Relaxed structures: amorphous Ge49S27Se24

A learned potential made each cell by melting and quenching, and DFT then relaxed it at 0 K.

A cell of the glass, with its volume free (Ge49S27Se24), relaxed in r2SCAN+rVV10:
100
Lattice="13.713 0 0 0 13.713 0 0 0 13.713" pbc="T T T"
Ge 9.093 9.897 0.121
S 13.297 12.622 0.484
Ge 6.248 12.541 0.744
Ge 8.146 6.186 0.808
S 11.326 9.368 0.783
S 10.37 6.1 1.058
S 1.717 9.644 1.219
S 2.378 1.025 1.374
Ge 7.177 2.981 1.441
Se 10.387 1.069 1.53
Se 12.918 3.547 1.615
Se 1.336 6.158 1.568
Ge 4.846 3.939 1.711
S 4.775 7.924 1.798
Ge 8.211 11.391 1.855
Ge 12.213 11.366 1.967
Ge 10.726 7.817 2.408
Ge 2.66 7.946 2.375
S 4.807 12.099 2.436
Ge 10.183 12.639 2.644
Ge 3.011 2.686 2.781
Ge 1.057 4.238 2.981
Se 7.513 5.91 3.083
Ge 5.091 6.043 3.066
S 9.202 9.113 3.327
Ge 0.163 9.937 3.288
Ge 12.009 1.954 3.408
S 10.321 3.714 3.683
Ge 6.523 11.37 3.749
S 12.328 7.113 3.776
Se 1.639 11.78 3.928
Ge 7.114 1.67 3.962
Se 2.847 1.385 4.737
S 5.913 3.487 4.806
Ge 11.628 5.209 4.774
Se 2.359 8.061 4.778
Ge 9.565 12.881 5.041
Se 6.16 9.454 5.085
Se 0.031 4.237 5.187
Ge 7.123 13.251 5.244
Ge 8.983 2.588 5.421
Ge 4.479 6.68 5.549
Ge 8.432 8.471 5.487
Ge 3.017 10.552 5.537
S 12.043 10.182 5.724
Ge 4.09 2.991 5.966
Ge 9.803 10.602 6.053
Se 10.62 1.001 6.209
S 3.058 4.903 6.264
Ge 0.124 12.793 6.381
S 10.731 5.846 6.705
Ge 9.029 4.375 7.147
S 7.092 5.556 7.103
Ge 4.109 13.197 7.139
S 1.736 0.453 7.547
S 1.228 10.851 7.453
Ge 13.087 9.456 7.608
Se 6.869 12.901 7.626
Ge 7.123 1.695 7.722
Ge 0.292 7.051 7.793
Se 4.616 1.897 8.04
Se 9.508 11.23 8.412
Se 2.605 8.025 8.699
Se 12.569 13.122 8.658
Se 12.683 2.881 8.897
Ge 11.788 10.939 9.146
Ge 6.924 6.447 9.177
S 6.752 8.662 9.209
S 3.996 11.915 9.183
Ge 1.386 12.737 9.337
Ge 9.121 3.799 9.558
Ge 9.039 8.982 9.695
S 12.824 6.849 9.794
Se 7.441 2.2 10.094
S 1.88 4.396 10.136
Se 5.144 5.16 10.124
Ge 13.386 4.746 10.158
Ge 3.08 6.287 10.267
S 8.73 5.861 10.368
Ge 10.969 2.596 10.645
Ge 3.622 9.541 10.668
Ge 5.097 13.282 10.733
Ge 10.901 0.042 11.22
S 11.626 10.648 11.361
S 1.675 10.594 11.615
Ge 9.324 10.792 11.564
S 2.918 0.388 11.73
S 8.817 12.983 11.946
Se 12.174 4.231 12.175
Se 3.211 7.426 12.375
Se 5.278 11.35 12.51
Ge 0.926 8.584 12.81
Se 7.475 4.458 13.124
Ge 0.149 2.536 13.235
Se 7.594 8.128 13.291
Ge 2.792 11.983 13.256
Ge 12.056 0.672 13.384
Ge 3.708 1.679 13.412
S 3.738 3.884 13.37
Se 6.104 1.131 13.596

A cell of the glass, with its volume free (Ge49S27Se24), relaxed in r2SCAN+rVV10:
100
Lattice="13.6424 0 0 0 13.6424 0 0 0 13.6424" pbc="T T T"
S 11.275 2.819 0.119
Ge 6.52 10.606 0.206
Ge 13.581 1.981 0.32
Ge 1.359 4.951 0.734
Ge 10.589 5.224 0.652
Ge 6.573 4.206 0.752
Ge 9.779 8.51 0.905
Se 12.23 11.871 0.917
Ge 9.765 1.292 0.996
Ge 7.258 1.713 1
S 4.108 2.076 0.996
Ge 5.949 8.346 1.066
Ge 8.797 10.907 1.063
Se 4.921 12.096 1.126
Se 2.034 9.184 1.343
Ge 13.293 8.482 1.396
Se 3.577 5.669 1.737
S 7.886 7.505 1.918
Ge 12.713 0.39 2.091
S 0.829 3.185 2.208
Se 13.406 6.24 2.153
Ge 6.515 13.33 2.417
Ge 2.684 1.565 2.792
S 10.71 0.868 2.985
Ge 7.66 4.443 3.048
Se 10.068 4.598 3.25
Ge 2.752 7.549 3.188
Se 4.921 8.834 3.197
Se 8.146 11.77 3.202
Ge 12.989 9.543 3.771
S 0.952 11.175 3.842
Ge 10.817 6.891 3.921
S 7.642 2.395 4.082
S 3.775 3.24 4.096
Ge 13.532 13.114 4.2
S 11.027 10.565 4.434
Se 5.19 13.489 4.44
Ge 7.267 8.16 4.627
Ge 5.542 2.139 4.829
Se 6.432 5.682 4.819
S 1.232 0.793 5.398
Se 0.486 4.516 5.563
S 13.593 8.299 5.584
Ge 12.457 6.25 5.729
Ge 11.728 12.377 5.683
S 9.396 7.276 5.786
Se 9.731 13.48 6.4
Ge 2.212 9.738 6.525
Se 3.246 7.324 6.586
S 4.552 10.751 6.632
S 9.462 3.664 6.659
Ge 7.377 4.434 6.716
Ge 10.406 9.197 6.691
Ge 5.471 8.623 6.754
S 5.875 2.748 6.989
S 8.231 10.056 6.954
Ge 0.572 0.246 7.467
S 12.994 11.991 7.528
Ge 0.95 4.064 7.839
Ge 8.935 11.85 7.998
Ge 11.58 6.137 8.145
Se 3.247 4.137 8.416
Se 2.637 13.346 8.523
Se 13.284 2.145 8.612
Se 7.533 5.767 8.637
Ge 8.307 1.544 8.679
Ge 9.686 4.561 8.81
Se 6.907 12.937 8.805
S 0.066 5.774 9.026
Ge 3.297 7.608 9.022
Ge 4.248 10.826 9.015
S 5.423 8.555 9.121
Se 1.93 9.64 9.104
S 11.3 8.143 9.193
Se 10.319 11.08 9.76
S 10.202 1.008 10.142
Ge 2.915 5.509 10.455
Se 6.941 2.684 10.608
Ge 1.821 0.008 10.768
S 13.427 12.819 11.084
Ge 7.216 12.635 11.208
Ge 9.666 12.782 11.243
Ge 9.416 3.308 11.273
Se 2.391 2.228 11.355
Ge 11.06 7.706 11.433
Ge 0.337 5.144 11.543
S 6.31 10.638 11.608
Se 5.083 5.506 11.659
S 11.482 5.53 11.677
S 0.807 7.563 11.881
Se 8.955 8.42 12.202
S 3.207 12.63 12.199
Ge 6.452 1.044 12.314
Ge 2.738 8.773 12.607
Ge 12.85 9.059 12.565
Ge 4.015 1.071 12.662
Ge 0.5 11.41 12.814
S 8.5 4.773 13.241
Ge 4.28 6.945 13.398
Ge 10.136 12.69 13.637

A cell of the glass, with its volume free (Ge49S27Se24), relaxed in r2SCAN+rVV10:
100
Lattice="13.5711 0 0 0 13.5711 0 0 0 13.5711" pbc="T T T"
Se 0.364 5.621 0.077
Ge 5.757 6.645 0.159
Se 10.801 8.949 0.172
Ge 13.267 2.326 0.397
Ge 5.745 2.894 0.555
S 3.561 11.553 0.651
S 6.806 12.731 0.828
Ge 13.456 11.87 1.119
Se 11.035 12.687 1.138
Ge 8.417 4.587 1.155
S 3.923 1.476 1.293
Se 9.093 2.029 1.498
Ge 1.361 3.901 1.619
S 10.553 5.433 1.705
Ge 11.492 1.389 1.971
Ge 5.159 13.109 2.396
Se 8.554 8.349 2.593
S 5.124 8.21 2.761
Ge 7.313 1.099 3.091
Ge 9.068 10.923 3.143
Se 7.096 5.168 3.22
Se 1.65 7.687 3.16
Ge 10.126 6.744 3.423
Se 12.497 9.936 3.414
S 13.162 4.501 3.691
S 6.695 10.889 3.918
S 3.896 4.899 3.993
Ge 3.742 7.156 4.096
S 0.5 13.193 4.14
Ge 11.967 0.684 4.449
Ge 7.357 3.189 4.489
Ge 6.756 8.418 4.473
S 8.805 13.547 4.493
Ge 11.864 7.995 4.624
Ge 0.289 6.473 4.683
Ge 13.298 2.725 5.164
S 9.517 3.263 5.169
Ge 13.45 11.312 5.157
Ge 9.544 5.452 5.519
Ge 7.202 12.379 5.55
Ge 3.697 10.351 5.618
Ge 9.89 10.594 5.635
Se 2.029 2.177 5.66
Ge 2.822 4.365 5.854
Se 5.475 0.329 6.052
Se 4.22 7.991 6.243
S 10.509 8.514 6.358
S 1.371 10.263 6.469
S 1.278 5.844 6.586
Se 11.686 11.895 6.64
Ge 6.415 3.948 6.738
Se 7.676 6.064 6.959
Se 11.346 5.667 7.308
Se 8.228 11.207 7.318
Ge 12.42 3.474 7.458
S 4.328 4.432 7.528
S 4.384 11.032 7.86
Ge 2.375 12.299 7.937
S 10.568 2.355 8.113
Ge 6.36 0.347 8.384
S 7.138 2.721 8.547
Ge 11.146 0.318 8.982
S 13.559 0.782 8.982
Se 12.625 9.685 9.028
Ge 9.388 5.22 9.1
Se 2.588 7.935 9.164
Se 6.472 8.533 9.271
Se 4.084 1.04 9.369
Ge 13.44 3.018 9.767
Ge 5.802 6.032 9.756
S 9.912 7.416 10.003
Ge 5.338 3.205 10.13
Se 13.298 6.097 10.078
Ge 4.342 9.886 10.074
S 2.061 11.743 10.217
Ge 0.558 8.412 10.295
S 1.935 3.308 10.7
Ge 12.072 11.159 10.812
Ge 0.257 12.958 10.815
Ge 3.634 6.61 11.002
Se 9.665 11.41 10.968
Ge 8.03 8.091 11.146
Se 6.079 11.759 11.161
S 11.13 0.847 11.425
Ge 4.83 0.169 11.518
Ge 1.546 5.356 11.597
S 7.142 6.017 11.71
Se 10.183 4.298 11.803
S 6.359 1.837 11.94
Ge 12.048 2.872 11.876
Ge 11.418 6.534 11.94
S 0.872 8.888 12.436
S 4.227 8.057 12.61
Ge 9.37 13.451 12.763
Ge 8.747 9.977 12.88
Ge 12.689 10.215 12.95
Ge 0.648 0.164 13.124
Ge 3.12 13.554 13.318
Se 4.222 4.675 13.436
Ge 5.807 10.793 13.559

A cell of the glass, with its volume free (Ge49S27Se24), relaxed in r2SCAN+rVV10:
100
Lattice="13.6628 0 0 0 13.6628 0 0 0 13.6628" pbc="T T T"
S 0.951 1.294 0.433
Se 3.58 11.633 0.482
Se 7.37 7.048 0.574
S 10.786 2.328 0.955
Ge 13.361 9.359 1.096
Ge 8.659 1.655 1.304
Ge 3.3 1.227 1.365
Se 3.401 3.829 1.366
Ge 13.65 5.907 1.456
S 9.802 9.802 1.499
S 11.436 6.349 1.621
S 1.277 7.71 1.646
Se 7.357 3.506 2.015
Ge 13.141 0.448 2.177
Ge 4.1 9.092 2.371
Ge 1.339 4.127 2.624
Se 8.459 13.421 2.696
Ge 11.256 8.406 2.826
Ge 7.157 7.792 2.855
Se 6.482 10.139 2.894
Se 0.57 11.907 2.949
Se 5.022 6.874 3.58
Se 0.505 2.186 3.694
Se 5.054 1.188 3.874
Ge 9.215 7.613 4.225
Ge 7.701 3.464 4.434
S 2.444 4.913 4.441
S 3.214 9.757 4.42
Ge 8.636 1.138 4.629
S 11.196 4.24 4.631
Ge 2.223 11.786 4.628
Se 13.283 7.203 4.944
Se 10.905 0.677 5.161
Ge 5.235 3.333 5.205
Ge 9.271 5.313 5.26
Ge 6.568 9.838 5.353
Ge 3.868 13.543 5.436
S 8.74 9.28 5.734
Ge 12.764 5.049 5.998
Ge 2.257 7.199 6.013
Ge 4.925 7.845 5.987
Se 0.27 0.176 6.108
Ge 1.348 3.844 6.149
S 12.522 10.703 6.146
Ge 5.94 12.242 6.102
S 7.701 13.64 6.445
Ge 2.309 1.416 6.771
Ge 12.826 8.622 6.805
Ge 1.06 11.009 6.771
S 6.145 6.074 6.888
S 8.932 2.87 7.341
Ge 10.745 1.503 7.382
Se 5.162 2.501 7.578
S 2.106 5.433 7.659
S 1.224 8.82 7.744
Ge 9.273 5.121 7.77
S 11.149 7.829 7.987
Se 12.659 2.573 8.134
Ge 11.654 5.607 8.131
Ge 0.539 12.873 8.298
Ge 7.212 1.513 8.524
Ge 5.842 11.698 8.485
Ge 7.588 6.843 8.609
S 3.756 10.963 8.608
Se 10.022 13.272 8.692
Ge 4.366 5.096 8.833
Se 2.161 0.743 9.116
Se 7.288 9.974 9.423
S 3.825 7.464 9.544
Ge 12.105 12.662 9.639
S 11.825 10.436 9.717
S 12.884 5.572 10.009
S 6.21 13.127 10.183
Ge 12.808 3.256 10.61
S 6.719 5.703 10.585
Ge 3.705 11.047 10.848
Se 2.814 4.07 10.858
Se 10.364 3.422 11.026
Ge 8.163 12.032 11.028
Ge 2.102 6.51 11.234
Ge 5.281 7.299 11.236
Se 1.662 9.982 11.264
Ge 5.795 9.713 11.359
S 9.485 8.626 11.601
Ge 11.361 9.889 11.815
Ge 12.226 13.496 11.902
Ge 3.367 13.102 12.167
Ge 10.523 1.618 12.482
Ge 11.666 6.226 12.493
S 12.893 8.395 12.488
Se 8.216 0.923 12.702
Ge 4.433 4.24 12.692
Ge 0.892 13.195 12.704
Se 4.675 1.277 12.815
S 3.938 6.734 12.942
S 0.029 5.101 13.036
S 6.996 10.681 13.047
Se 11.196 11.775 13.253
Ge 8.528 8.998 13.59
Ge 1.347 10.911 13.58

A cell of the glass, with its volume free (Ge49S27Se24), relaxed in r2SCAN+rVV10:
100
Lattice="13.5587 0 0 0 13.5587 0 0 0 13.5587" pbc="T T T"
Ge 1.063 11.392 0.029
Ge 6.164 6.144 0.081
Ge 8.373 7.443 0.105
Ge 1.344 8.294 0.097
Ge 8.206 2.133 0.219
S 1.213 2.508 0.381
S 8.543 9.716 0.725
Ge 4.978 11.483 0.717
Ge 9.094 13.371 0.986
Ge 12.925 1.818 1.377
Ge 3.774 5.238 1.505
Ge 12.944 5.141 1.728
S 9.89 6.827 1.659
Ge 1.604 4.179 1.834
S 5.133 9.454 1.846
Ge 2.984 8.82 1.963
Se 12.156 10.56 2.127
S 4.176 1.421 2.205
Ge 7.678 3.446 2.22
Se 6.755 12.544 2.241
S 11.713 3.333 2.446
Se 0.446 0.142 2.843
Ge 5.19 3.444 2.766
Ge 7.919 10.538 2.907
Ge 8.659 5.567 3.021
S 12.606 6.771 3.21
Se 3.185 6.823 3.276
Ge 10.303 11.044 3.468
Se 6.649 6.723 3.565
Se 2.089 10.419 3.584
Ge 2.523 1.329 3.707
S 8.331 2.06 3.851
Se 1.733 3.505 4.147
Ge 13.204 9.412 4.077
S 10.546 13.088 4.387
S 10.04 5.319 4.779
Se 10.495 9.017 4.904
Ge 0.444 6.051 5.014
Ge 12.699 13.427 5.002
S 5.103 3.397 5.055
Ge 7.063 9.731 5.28
S 2.731 0.138 5.52
Ge 7.268 3.036 5.54
Ge 5.08 13.394 5.634
Ge 2.848 9.528 5.778
Ge 7.11 7.248 5.87
Ge 4.92 10.802 6.011
Ge 13.191 11.143 6.028
Ge 8.418 5.114 6.318
Ge 11.98 1.886 6.479
Se 12.754 4.236 6.597
S 8.217 11.236 6.571
Ge 2.334 7.127 6.742
S 5.106 6.85 6.814
S 13.389 7.669 6.873
Ge 10.063 10.04 6.975
S 7.72 1.459 7.075
Se 1.623 11.008 7.279
S 2.927 3.83 7.508
Ge 9.723 2.161 7.766
S 11.697 11.331 7.759
S 5.089 0.077 7.986
Ge 0.846 3.541 8.206
Se 0.002 1.25 8.319
S 5 10.314 8.305
Se 9.524 4.502 8.359
Se 9.583 8.241 8.447
Ge 12.041 6.764 8.669
Ge 5.402 7.705 8.984
Ge 3.54 12.381 9.22
Se 2.809 7.724 9.256
Ge 6.701 11.774 9.328
Se 6.152 4.511 9.513
Se 9.983 0.686 9.564
Ge 3.838 3.974 9.619
Se 0.344 4.651 10.242
Ge 5.803 1.201 10.448
Ge 11.978 1.853 10.365
Ge 0.459 10.323 10.483
Ge 2.481 5.712 10.628
Se 3.398 1.974 10.718
Se 13.03 8.034 10.672
Ge 9.616 9.556 10.715
S 7.211 9.654 10.932
S 5.113 12.511 11.04
S 9.716 7.377 11.796
Ge 12.811 13.48 11.758
Ge 6.779 4.312 11.944
Se 9.089 3.646 12.12
S 2.228 9.866 12.134
Se 1.57 13.342 12.15
Se 8.606 12.65 12.244
S 4.984 7.52 12.28
Se 12.334 11.15 12.256
Ge 7.062 10.924 12.835
Se 5.888 2.224 12.941
Ge 3.04 6.573 12.93
Ge 11.946 7.776 13.017
S 12.51 5.499 13.145
S 11.552 0.809 13.546

A cell of the glass, with its volume free (Ge49S27Se24), relaxed in r2SCAN+rVV10:
100
Lattice="13.5216 0 0 0 13.5216 0 0 0 13.5216" pbc="T T T"
Ge 0.425 8.643 0.115
Ge 3.952 2.66 0.237
Ge 6.542 5.644 0.212
Se 12.026 1.052 0.408
Ge 1.034 1.653 0.513
Se 7.437 12.962 0.851
Se 8.663 6.285 0.978
S 11.646 8.108 1.002
Se 0.369 10.89 1.093
Ge 8.665 1.924 1.621
S 6.343 9.747 1.571
Ge 5.123 13.119 1.644
S 11.629 4.66 1.711
S 4.858 6.176 1.654
Ge 2.751 11.308 1.651
S 10.536 11.502 1.97
Ge 9.439 4.337 2.263
Ge 11.868 13.274 2.47
Ge 5.125 8.187 2.617
S 2.946 8.964 2.623
Ge 2.937 4.035 2.697
S 1.088 5.922 2.651
S 4.854 1.84 2.827
Ge 11.36 9.566 2.844
Se 0.909 2.349 2.976
Ge 13.065 4.329 3.357
Ge 7.007 2.213 3.531
S 9.33 8.743 3.515
S 2.138 12.727 3.527
Se 10.463 1.332 3.58
Ge 8.342 10.982 3.83
Ge 0.012 12.308 4.08
S 9.231 4.86 4.53
Ge 13.361 9.845 4.477
Ge 4.584 13.261 4.475
Se 5.738 7.732 4.84
Ge 2.148 8.806 4.815
S 7.197 0.21 4.854
Ge 1.703 6.285 4.856
Ge 6.907 4.346 4.996
Se 3.282 4.521 5.128
S 11.84 7.069 5.081
Ge 9.542 7.113 5.46
Ge 6.741 9.875 5.501
S 9.938 11.405 5.536
Ge 13.088 5.321 5.701
S 4.958 11.207 5.901
Ge 10.133 0.21 5.953
Se 12.84 13.498 6.117
Se 4.279 1.197 6.639
S 12.854 9.683 6.701
Ge 6.637 0.971 6.935
Ge 3.476 9.74 6.939
Se 7.763 3.034 6.97
Ge 9.784 9.551 7.165
S 2.161 11.814 7.157
Se 7.38 9.278 7.713
Ge 13.432 11.615 7.719
Ge 13.007 3.941 7.872
S 10.819 3.346 8.134
Se 3.089 5.614 8.145
Ge 1.073 1.941 8.37
S 7.343 13.226 8.602
Ge 6.378 4.506 8.682
Ge 3.041 13.489 8.669
Ge 9.715 13.443 8.893
S 10.123 10.962 9.127
Se 10.021 6.797 9.199
Ge 2.821 3.511 9.304
Se 1.903 8.704 9.536
Se 4.801 11.251 9.539
Se 5.037 2.673 9.714
S 13.447 5.251 9.706
Ge 9.899 4.504 9.852
S 5.593 7.498 9.913
Ge 3.431 6.907 10.093
S 13.403 1.609 10.349
S 7.87 3.952 10.433
Ge 8.409 10.184 10.428
Ge 12.777 11.56 10.431
Ge 2.941 10.434 10.77
Ge 8.888 7.794 11.023
Se 1.524 12.281 11.136
S 9.648 0.432 11.191
Ge 12.954 3.641 11.177
Se 12.68 9.135 11.288
Ge 6.455 11.531 11.323
Ge 2.846 3.823 11.759
Ge 6.599 7.323 11.913
Se 10.814 4.069 12.001
S 3.206 6.029 12.116
Ge 6.801 0.464 12.175
Ge 11.202 12.643 12.248
Ge 10.638 8.78 12.545
Se 9.337 10.742 12.726
Se 3.501 9.367 12.809
Ge 5.903 9.55 12.846
Se 4.23 0.319 12.906
S 0.724 3.889 13.021
Se 6.376 3.297 13.394
